Relaxed crystal structures

KInO2 (R-3m), relaxed in optB86b-vdW:
{"group": "R-3m", "cell": {"a": 3.326, "c": 18.257}, "sites": [["K", "3a", 0, 0, 0], ["In", "3b", 0, 0, 0.5], ["O", "6c", 0, 0, 0.2296]]}

La3InO (Pm-3m), relaxed in optB86b-vdW:
{"group": "Pm-3m", "cell": {"a": 5.041}, "sites": [["La", "3c", 0, 0.5, 0.5], ["In", "1a", 0, 0, 0], ["O", "1b", 0.5, 0.5, 0.5]]}

Rb4In2O3 (C2/m), relaxed in optB86b-vdW:
{"group": "C2/m", "cell": {"a": 6.327, "b": 11.168, "c": 6.832, "beta": 96.88}, "sites": [["Rb", "8j", 0.6931, 0.3322, 0.2441], ["In", "4i", 0.701, 0, 0.1755], ["O", "2a", 0, 0, 0], ["O", "4g", 0, 0.3657, 0]]}

K2InO (P-3m1), relaxed in optB86b-vdW:
{"group": "P-3m1", "cell": {"a": 5.051, "c": 8.248}, "sites": [["In", "2d", "1/3", "2/3", 0.0458], ["O", "2d", "1/3", "2/3", 0.3151], ["K", "2c", 0, 0, 0.2346], ["K", "2d", "1/3", "2/3", 0.6248]]}

Rb4In2O3 (C2/m), relaxed in optB86b-vdW:
{"group": "C2/m", "cell": {"a": 6.945, "b": 10.862, "c": 6.191, "beta": 98.73}, "sites": [["Rb", "8j", 0.2954, 0.1626, 0.2529], ["In", "4i", 0.1654, 0, 0.7195], ["O", "2a", 0, 0, 0], ["O", "4h", 0, 0.1392, 0.5]]}

K4In2O3 (C2/m), relaxed in optB86b-vdW:
{"group": "C2/m", "cell": {"a": 6.682, "b": 10.404, "c": 6.092, "beta": 100.24}, "sites": [["K", "8j", 0.2881, 0.1622, 0.2588], ["In", "4i", 0.1762, 0, 0.7236], ["O", "2a", 0, 0, 0], ["O", "4h", 0, 0.1461, 0.5]]}

Rb2Na2In2O3 (P-1), relaxed in optB86b-vdW:
{"group": "P-1", "cell": {"a": 5.699, "b": 6.998, "c": 6.075, "alpha": 96.5, "beta": 107.1, "gamma": 112.92}, "sites": [["Rb", "2i", 0.081, 0.4157, 0.2563], ["Na", "2i", 0.3951, 0.0469, 0.2822], ["In", "2i", 0.221, 0.1541, 0.7654], ["O", "1a", 0, 0, 0], ["O", "2i", 0.8519, 0.1431, 0.5022]]}

Rb2K2In2O3 (P-1), relaxed in optB86b-vdW:
{"group": "P-1", "cell": {"a": 6.24, "b": 6.416, "c": 6.15, "alpha": 93.57, "beta": 97, "gamma": 114.33}, "sites": [["Rb", "2i", 0.1324, 0.4592, 0.2542], ["K", "2i", 0.4449, 0.1217, 0.2598], ["In", "2i", 0.1729, 0.1658, 0.7228], ["O", "1a", 0, 0, 0], ["O", "2i", 0.8516, 0.1371, 0.4954]]}

AgInO2 (R-3m), relaxed in optB86b-vdW:
{"group": "R-3m", "cell": {"a": 3.298, "c": 18.99}, "sites": [["Ag", "3a", 0, 0, 0], ["In", "3b", 0, 0, 0.5], ["O", "6c", 0, 0, 0.1096]]}
